Relaxed structures: amorphous Ge38As25Se37

A learned potential made each cell by melting and quenching, and DFT then relaxed it at 0 K.

A cell of the glass, with its volume free (As24Ge37Se36), relaxed in r2SCAN+rVV10:
97
Lattice="13.7898 0 0 0 13.7898 0 0 0 13.7898" pbc="T T T"
Se 5.096 4.119 0.139
Se 5.092 7.839 0.101
Ge 3.673 9.752 0.091
Ge 10.013 9.25 0.355
Ge 0.269 7.726 0.658
Se 4.439 11.89 0.702
Ge 8.787 2.547 0.829
As 11.11 13.361 0.909
Ge 11.191 5.191 0.987
As 1.537 5.526 1.224
Ge 7.642 9.582 1.25
Ge 6.518 3.014 1.698
Ge 2.149 12.172 1.681
Ge 11.867 8.554 1.804
Se 2.023 9.571 1.801
Ge 12.172 3.166 1.862
Ge 3.925 5.257 1.908
Se 1.851 1.848 2.344
Se 7.92 11.922 2.293
Se 5.567 0.906 2.4
As 4.941 7.418 2.471
As 7.22 6.442 2.669
Se 10.109 2.385 2.822
Se 10.878 6.654 2.867
Ge 10.232 12.202 2.902
Ge 0.243 3.248 3.511
Se 0.857 5.552 3.546
Ge 3.869 1.995 3.636
As 11.619 10.28 3.606
As 6.715 4.245 3.821
As 4.282 4.335 4.172
Se 5.4 10.221 4.426
As 12.759 0.362 4.585
Ge 6.981 12.209 4.691
As 10.309 0.036 4.796
Ge 8.115 7.408 4.822
Se 0.287 9.121 4.974
Ge 9.912 9.184 5.016
Ge 1.986 12.745 5.163
As 2.548 8.403 5.59
As 13.684 2.364 5.737
Se 3.613 0.84 5.751
Ge 3.421 10.734 5.855
Se 8.742 11.067 6.018
Ge 6.506 8.789 6.062
As 12.025 4.191 6.328
Se 8.623 5.618 6.262
Se 5.035 6.956 6.444
As 11.866 12.791 6.409
Se 7.498 1.513 6.457
Ge 5.745 13.611 6.74
Ge 13.145 8.004 6.838
As 0.165 5.607 7.018
Se 10.887 8.581 7.145
Se 4.844 3.836 7.422
Se 1.119 12.598 7.499
Ge 6.596 5.597 7.872
As 2.694 8.289 8.138
Ge 8.669 0.437 8.204
Ge 6.142 9.923 8.219
As 11.17 0.455 8.321
As 3.786 10.541 8.325
Ge 11.339 3.006 8.423
As 0.443 9.279 8.598
Se 1.468 2.197 8.666
Ge 7.333 12.084 8.787
Ge 4.791 0.523 8.989
Se 9.179 3.711 9.247
Ge 2.351 13.722 9.249
Ge 0.144 5.653 9.528
As 5.227 2.923 9.59
Se 9.309 10.903 9.734
Se 6.622 8.257 9.903
Ge 2.9 3.223 10.232
Se 12.735 11.802 10.175
As 8.237 1.722 10.292
As 13.132 7.894 10.28
Se 12.52 3.922 10.396
Se 2.359 5.538 10.459
Se 6.012 12.972 10.603
Ge 0.665 0.616 11.035
Ge 10.641 12.419 11.116
Ge 8.102 9.434 11.316
As 10.26 1.019 11.589
Se 2.848 9.523 11.627
Se 9.782 7.986 12.106
Ge 0.672 8.74 12.188
Se 2.457 2.016 12.271
Ge 13.384 10.996 12.366
Ge 0.604 3.879 12.82
Se 7.195 10.856 12.926
Se 12.499 6.185 13.118
Se 0.98 12.7 13.201
As 11.092 11.336 13.284
Se 9.331 4.527 13.428
As 8.956 0.295 13.576
Se 12.997 2.037 13.765

A cell of the glass, with its volume free (As26Ge39Se38), relaxed in r2SCAN+rVV10:
103
Lattice="13.9116 0 0 0 13.9116 0 0 0 13.9116" pbc="T T T"
Ge 9.013 13.033 0.114
Se 11.077 7.07 0.343
Ge 11.918 4.828 0.355
Ge 12.381 0.083 0.658
Se 0.633 1.105 0.72
Se 3.102 9.168 0.678
Se 9.805 3.66 0.831
Ge 8.954 6.045 0.894
Ge 5.566 0.054 1.04
Se 7.814 0.902 1.211
Se 9.18 9.406 1.215
Se 12.556 11.732 1.486
Ge 10.121 11.443 1.726
Se 5.601 11.725 1.764
Se 13.561 4.766 2.048
Se 6.078 7.895 2.044
Ge 4.355 6.177 2.446
Ge 13.664 2.43 2.508
Se 1.95 12.271 2.541
Se 11.488 1.29 2.593
Se 4.319 1.461 2.59
Se 0.655 8.403 2.864
Se 6.372 4.362 3.041
Ge 7.649 6.389 3.004
Se 10.089 4.255 3.825
Ge 1.911 10.239 3.812
Ge 3.298 13.704 3.939
Se 10.061 12.154 4.017
Ge 12.363 13.13 4.022
Ge 8.148 2.749 4.241
As 4.265 9.531 4.193
Ge 7.539 13.754 4.48
As 3.614 7.232 4.745
Se 11.222 8.186 4.711
Ge 0.537 2.589 4.847
Se 1.999 4.468 4.965
Ge 13.597 8.446 5.069
As 5.221 12.687 5.114
As 8.06 9.324 5.184
As 7.998 6.86 5.386
As 1.618 0.528 5.587
Se 0.396 10.644 5.646
Ge 5.588 6.651 6.018
As 11.459 0.636 6.148
Ge 10.436 4.396 6.153
Ge 12.426 2.866 6.29
As 10.265 9.62 6.372
As 4.331 10.75 6.377
As 5.953 0.658 6.518
Se 8.499 3.001 6.788
Se 5.345 4.401 6.827
As 0.244 6.86 6.881
As 7.977 13.24 6.965
Ge 3.001 3.928 7.098
Ge 6.534 9.86 7.102
As 13.202 13.319 7.325
As 2.796 1.391 7.565
Ge 11.342 6.185 7.607
As 2.289 7.916 7.812
Ge 9.658 1.042 7.954
Se 5.824 7.811 8.11
Se 9.764 7.992 8.267
Se 13.358 3.268 8.473
As 0.063 8.679 8.543
Ge 0.52 1.15 8.675
As 7.474 11.462 8.777
Se 1.849 11.878 8.756
As 2.431 5.637 8.935
Se 11.872 12.301 9.013
As 5.25 12.581 9.021
Se 10.629 4.687 9.448
Se 5.218 2.435 9.495
As 8.247 5.004 9.506
Ge 13.895 12.091 10.343
Ge 13.313 7.225 10.446
Ge 3.489 11.573 10.479
Ge 5.823 0.436 10.646
Se 8.176 0.85 10.672
As 4.248 5.9 10.652
Ge 10.831 7.855 10.661
Se 3.616 9.189 10.664
Ge 0.756 5.059 10.769
Se 7.281 8.877 10.775
Se 0.447 0.516 10.962
Ge 8.271 3.194 11.232
Ge 8.487 6.866 11.167
Se 10.728 10.129 11.351
Ge 4.814 3.667 11.48
Se 12.559 3.485 12.412
As 2.544 5.96 12.437
Ge 12.835 10.864 12.359
Ge 10.345 2.587 12.534
Ge 2.382 8.364 12.506
Se 13.854 8.548 12.505
Se 7.605 11.991 12.453
As 10.843 0.129 12.639
Ge 4.472 0.39 12.744
As 2.985 12.375 12.736
Se 3.223 2.443 12.782
As 6.744 3.755 13.059
As 7.12 6.218 13.161
Ge 7.183 9.636 13.196
Ge 4.778 10.707 13.571

A cell of the glass, with its volume free (As24Ge37Se36), relaxed in r2SCAN+rVV10:
97
Lattice="13.7019 0 0 0 13.7019 0 0 0 13.7019" pbc="T T T"
Se 10.673 3.422 0.135
Se 7.314 12.576 0.1
Ge 0.409 8.354 0.153
Ge 7.316 9.339 0.227
As 3.332 4.527 0.524
Se 11.77 6.923 0.625
Ge 7.517 1.135 0.772
Se 9.641 10.113 0.761
Se 13.002 10.81 0.81
Se 0.546 1.993 1.011
Se 7.821 6.918 0.997
Se 11.22 13.628 1.098
As 4.284 11.479 1.467
Ge 9.769 1.719 1.615
Ge 9.944 8.008 1.696
Ge 12.124 4.75 1.871
As 0.737 12.087 2.326
As 1.793 4.713 2.45
As 6.405 10.446 2.368
Ge 1.638 8.381 2.457
As 5.491 3.695 2.823
As 6.22 1.346 2.886
As 2.608 10.613 3.115
Se 10.07 4.958 3.241
Ge 4.44 13.302 3.22
Ge 7.285 7.033 3.444
Se 5.479 8.583 3.582
Ge 3.215 3.142 3.712
As 2.891 6.606 3.682
As 2.428 0.821 3.899
Ge 9.834 2.324 4.024
Se 13.36 8.43 4.065
As 9.604 7.795 4.163
Se 9.283 10.156 4.437
Se 13.146 12.181 4.359
Se 9.507 13.584 4.594
Se 12.141 2.628 4.795
As 6.417 4.925 4.793
Ge 7.244 0.31 4.946
Ge 0.789 6.308 5.142
Se 5.601 12.35 5.193
Ge 8.277 3.475 5.595
Ge 11.643 5.084 5.592
Ge 0.077 10.264 5.59
Se 2.857 3.716 6.074
Se 2.365 10.433 6.263
Ge 3.033 1.07 6.437
Se 6.973 1.797 6.76
Ge 8.969 9.713 6.757
As 6.719 8.754 6.902
Ge 5.135 4.284 6.997
Se 9.606 4.627 7.119
Ge 12.634 2.01 7.203
Se 0.739 0.528 7.336
As 10.917 8.3 7.422
Se 1.296 6.886 7.475
As 12.192 10.428 7.455
Se 13.202 4.226 7.843
Se 8.998 11.862 7.803
As 4.707 6.582 8.09
Ge 2.055 9.035 8.148
As 10.629 1.122 8.312
As 7.138 6.82 8.337
As 5.754 10.474 8.397
Ge 0.064 9.897 9.273
As 4.116 9 9.524
Ge 11.554 4.965 9.654
Se 4.566 3.151 9.839
Ge 10.546 8.697 9.844
Se 2.321 12.903 9.847
Ge 11.916 13.338 9.886
Ge 9.32 10.891 9.966
As 10.561 2.671 10.24
Se 6.217 0.118 10.287
Ge 4.399 5.521 10.285
As 6.993 10.241 10.541
Ge 0.166 11.956 10.528
Ge 1.027 3.455 10.649
Ge 7.165 7.723 10.619
Se 2.141 6.008 10.822
Se 12.661 8.504 10.86
Ge 3.499 11.107 10.894
As 12.632 1.684 11.042
Se 9.382 7.221 11.308
Se 10.167 12.567 11.379
Ge 5.276 1.783 11.685
Se 12.956 4.815 11.755
Ge 5.716 12.08 11.885
As 5.893 6.237 12.133
Se 2.163 10.26 12.662
Ge 2.011 2.845 12.985
Se 6.983 2.88 12.96
Se 4.449 7.914 13.027
Ge 0.719 12.274 12.988
Se 3.616 0.929 13.134
Ge 2.387 6.594 13.212
Ge 12.302 1.608 13.453

A cell of the glass, with its volume free (As26Ge39Se38), relaxed in r2SCAN+rVV10:
103
Lattice="14.0359 0 0 0 14.0359 0 0 0 14.0359" pbc="T T T"
Ge 6.02 6.059 0.039
Se 3.903 7.914 0.131
As 9.182 2.673 0.403
Se 9.2 11.403 0.64
Se 7.606 8.035 0.887
Se 5.475 11.407 1.227
Ge 11.123 10.228 1.274
Se 13.188 11.515 1.334
Se 2.831 3.025 1.412
Ge 11.396 3.51 1.438
Ge 7.687 0.854 1.479
Ge 0.303 3.225 1.922
Se 10.509 5.76 1.948
Ge 9.368 13.16 2.339
Se 5.916 5.21 2.39
Se 0.35 7.877 2.409
Ge 11.853 0.006 2.488
As 4.751 13.988 2.863
Ge 6.83 7.255 3.067
Ge 13.538 10.007 3.17
As 6.31 1.812 3.299
Se 10.475 2.184 3.267
Se 0.143 1.337 3.459
Se 11.209 9.666 3.617
Se 5.362 8.923 3.932
Se 2.956 5.971 4.107
Se 8.064 12.443 4.238
As 2.924 0.246 4.509
Ge 0.745 6.737 4.459
Se 8.756 7.161 4.47
Se 1.149 10.853 4.559
Se 13.532 4.669 4.736
As 4.701 12.555 4.897
Se 11.928 13.274 4.926
Ge 7.427 0.582 5.113
Ge 12.252 1.818 5.094
Ge 11.758 6.423 5.443
Ge 4.298 7.415 5.435
Ge 0.416 13.054 5.479
As 4.132 1.995 5.728
Se 9.046 2.044 6.131
Se 5.867 5.796 6.322
Se 13.939 7.534 6.525
As 5.559 0.095 6.626
Ge 7.738 7.288 6.636
Se 0.463 1.935 7.02
As 7.062 9.633 6.974
Se 3.27 8.596 7.216
Se 10.94 4.914 7.294
As 9.484 12.077 7.34
Ge 0.085 4.796 7.389
Se 2.686 4.755 7.437
As 10.629 8.866 7.693
Ge 2.883 2.288 7.863
As 13.77 11.982 8.024
Ge 9.626 6.662 8.205
Se 6.095 3.233 8.372
Ge 8.899 1.86 8.537
Ge 5.173 9.337 8.535
Ge 7.854 13.6 8.506
As 8.775 10.147 8.708
Ge 4.71 5.31 8.833
Ge 11.413 12.425 8.779
As 0.373 9.778 8.976
Se 4.59 11.56 9.105
Se 11.399 0.775 9.17
Ge 13.799 1.321 9.21
Ge 12.116 9.238 9.625
As 0.811 13.228 9.81
Se 8.574 6.325 10.329
Se 12.315 6.918 10.316
As 0.679 3.316 10.394
Se 4.076 0.648 10.541
Ge 5.833 2.341 10.542
As 5.564 7.954 10.596
Se 2.037 6.745 10.758
As 7.995 12.887 10.871
As 11.312 11.312 10.958
As 10.952 3.194 11.143
Ge 5.814 11.83 11.194
Ge 0.455 10.4 11.409
Ge 2.727 2.396 11.496
Se 4.472 4.057 11.636
As 13.369 12.508 11.718
Ge 7.551 1.014 11.82
Ge 3.46 8.314 11.804
As 6.858 9.647 11.795
Ge 14.029 6.977 11.965
Ge 9.924 5.254 12.07
Se 2.73 10.548 12.103
Ge 13.155 3.35 12.302
As 9.935 1.365 12.518
Se 7.932 4.317 13.147
As 11.362 8.781 13.297
As 13.843 8.989 13.309
Ge 4.933 12.889 13.375
As 5.998 1.04 13.721
Ge 2.203 1.578 13.749
As 13.594 5.332 13.688
Se 13.762 1.562 13.893
Ge 11.343 6.376 13.874
Se 2.561 13.267 13.859
Ge 5.803 9.446 14.011

A cell of the glass, with its volume free (As24Ge37Se36), relaxed in r2SCAN+rVV10:
97
Lattice="13.644 0 0 0 13.644 0 0 0 13.644" pbc="T T T"
Ge 2.968 0.554 0.01
Se 13.241 10.669 0.12
As 6.624 5.616 0.256
Se 12.539 0.963 0.614
Ge 0.062 5.887 0.604
Ge 10.164 1.395 0.668
As 6.235 2.053 0.777
Se 2.917 6.122 0.759
Se 8.017 10.31 1.029
Ge 8.02 12.644 0.981
Ge 9.586 3.686 1.357
Ge 2.919 3.822 1.631
As 5.816 13.446 1.691
Se 11.81 4.481 1.839
Se 2.88 9.775 1.902
Ge 0.759 2.416 2.121
Se 2.032 0.334 2.182
Se 9.728 7.437 2.206
Se 13.526 7.823 2.399
Ge 0.303 10.45 2.429
Se 9.746 13.515 2.424
Ge 7.664 6.184 2.479
Ge 2.288 7.5 2.68
Se 5.872 7.752 3.143
Ge 6.822 10.126 3.236
As 8.137 3.83 3.37
Se 4.163 4.083 3.745
Ge 11.641 6.19 3.765
Ge 8.995 9.045 3.95
Se 10.676 10.755 4.201
As 11.602 1.893 4.35
As 0.391 2.43 4.612
Ge 2.657 5.8 4.619
As 10.248 4.059 4.754
Se 7.708 0.73 4.927
Se 0.353 4.813 4.898
Se 3.778 13.41 5.28
Ge 5.879 8.812 5.646
Se 3.468 9.442 5.784
Se 9.614 7.708 5.935
Ge 5.624 1.08 6.116
Se 0.508 11.689 6.148
As 11.291 0.429 6.312
Ge 5.496 3.591 6.267
Ge 10.785 9.762 6.346
Se 0.213 7.688 6.379
Ge 9.091 1.328 6.798
As 5.94 6.562 6.756
Ge 4.07 11.537 6.76
As 9.255 3.816 6.947
Ge 3.507 6.15 6.978
Ge 13.1 9.799 7.117
Se 3.185 3.686 7.193
Se 6.378 11.362 7.258
As 11.532 4.177 7.897
Se 0.97 1.42 8.062
Ge 12.27 1.795 8.132
Se 9.34 10.576 8.122
Ge 6.245 13.586 8.168
Ge 1.657 7.2 8.283
Ge 0.826 12.696 8.355
Se 6.383 3.52 8.735
As 6.722 7.603 8.81
As 8.308 0.798 9.044
As 3.075 11.865 9.038
Se 0.845 5.092 9.115
As 4.319 0.365 9.592
Ge 4.046 3.148 9.567
As 13.073 9.825 9.555
Se 4.933 8.986 9.71
Ge 2.059 9.257 9.7
Ge 10.633 9.266 9.738
Se 9.976 6.978 9.783
As 12.72 12.182 9.89
Ge 9.381 12.412 10.162
As 10.862 3.985 10.294
Ge 6.712 5.493 10.331
As 11.445 1.55 10.495
Ge 12.979 5.125 10.944
Se 4.313 5.495 11.096
Se 7.177 11.513 11.055
Ge 5.7 13.309 11.537
Ge 4.499 7.774 11.714
Se 1.468 0 11.853
Se 10.103 9.955 11.913
As 2.087 8.259 12.013
Ge 13.372 1.615 12.059
As 7.045 1.671 12.107
Se 0.785 3.755 12.32
Se 12.662 7.122 12.265
Ge 9.864 7.477 12.274
As 8.904 0.131 12.589
Se 6.765 7.774 12.798
Se 8.652 4.644 13.002
Ge 1.962 10.444 13.285
As 4.112 2.72 13.388
As 4.571 12.357 13.506

A cell of the glass, with its volume free (As26Ge39Se38), relaxed in r2SCAN+rVV10:
103
Lattice="13.908 0 0 0 13.908 0 0 0 13.908" pbc="T T T"
Se 4.141 10.203 0.143
Se 2.742 0.613 0.185
As 11.177 2.684 0.219
Ge 3.917 2.733 0.533
As 7.235 1.004 0.582
Ge 6.342 10.573 1.306
Se 10.925 6.609 1.387
Ge 9.074 2.481 1.476
Se 7.993 4.615 1.71
As 0.234 5.139 1.743
Se 7.662 8.558 1.815
Ge 11.806 4.453 1.865
Se 3.371 6.97 2.135
Ge 2.025 9.137 2.104
Se 0.534 12.023 2.099
Ge 1.9 0.086 2.425
Ge 11.246 12.694 2.496
Se 0.078 1.63 2.606
Se 11.17 10.021 2.748
Se 8.671 12.475 2.73
Se 4.45 2.937 2.831
Ge 6.226 1.328 2.87
Ge 8.72 10.145 3.198
As 1.254 3.57 3.363
Se 0.082 7.834 3.54
As 5.265 12.987 3.481
As 9.787 1.615 3.69
Ge 11.203 3.634 4.125
Ge 7.919 4.533 4.074
Se 3.355 10.071 4.108
Se 6.098 6.018 4.401
As 3.231 0.053 4.546
Ge 12.867 9.699 4.485
Ge 0.137 11.897 4.532
As 7.645 2.191 4.757
Ge 3.825 7.753 4.892
Se 12.03 13.188 4.859
Ge 13.502 3.68 5.176
Se 9.905 5.308 5.178
Se 7.618 9.991 5.397
Ge 6.552 12.219 5.528
Ge 1.355 7.149 5.579
Ge 2.406 11.847 5.748
Ge 9.933 11.418 5.965
Se 11.624 8.825 6.316
Se 0.282 1.79 6.495
Se 13.658 5.605 6.594
Se 8.38 13.448 6.599
Se 3.227 4.482 6.747
Ge 6.061 6.237 6.791
Se 4.658 8.087 7.166
Se 1.416 8.941 7.199
Se 5.244 11.969 7.512
Se 8.116 7.01 7.597
As 5.415 3.994 7.661
Ge 2.05 2.704 7.813
Se 13.437 11.938 7.916
Ge 13.224 9.534 8.011
Se 3.508 0.862 8.073
As 8.7 2.663 8.133
Se 10.027 10.573 8.463
As 11.081 2.375 8.57
Ge 7.031 13.05 8.74
Ge 8.718 5.072 8.869
Se 10.876 5.834 9.254
Ge 11.615 12.202 9.414
Ge 0.291 5.425 9.707
Ge 7.488 1.34 9.95
Ge 8.223 11.196 9.884
Se 1.484 3.256 10.025
As 5.065 4.646 10.071
Se 2.36 6.8 10.081
Ge 11.075 0.583 10.19
As 12.599 8.719 10.276
As 0.883 13.765 10.374
Ge 3.407 0.794 10.531
Ge 11.747 3.922 10.506
Se 2.285 10.396 10.719
Se 4.688 12.629 10.723
As 6.577 9.581 10.807
As 7.4 5.062 10.879
Ge 5.414 2.351 11.042
Ge 1.016 8.441 11.071
Ge 12.568 10.983 11.287
Ge 7.593 7.412 11.618
As 9.139 0.695 11.738
Se 13.006 0.811 11.712
As 0.904 11.904 12.003
Ge 9.082 12.12 11.961
Se 9.803 8.067 12.215
As 13.396 5.783 12.278
Ge 4.382 8.28 12.324
As 9.947 3.931 12.387
As 7.103 10.958 12.837
As 2.75 4.415 12.953
Ge 10.914 6.086 13.001
Se 11.043 11.337 13.106
Ge 5.172 12.586 13.151
As 6.111 2.941 13.376
As 0.534 7.77 13.42
Se 6.163 7.004 13.5
As 0.412 3.855 13.567
As 2.793 6.797 13.721
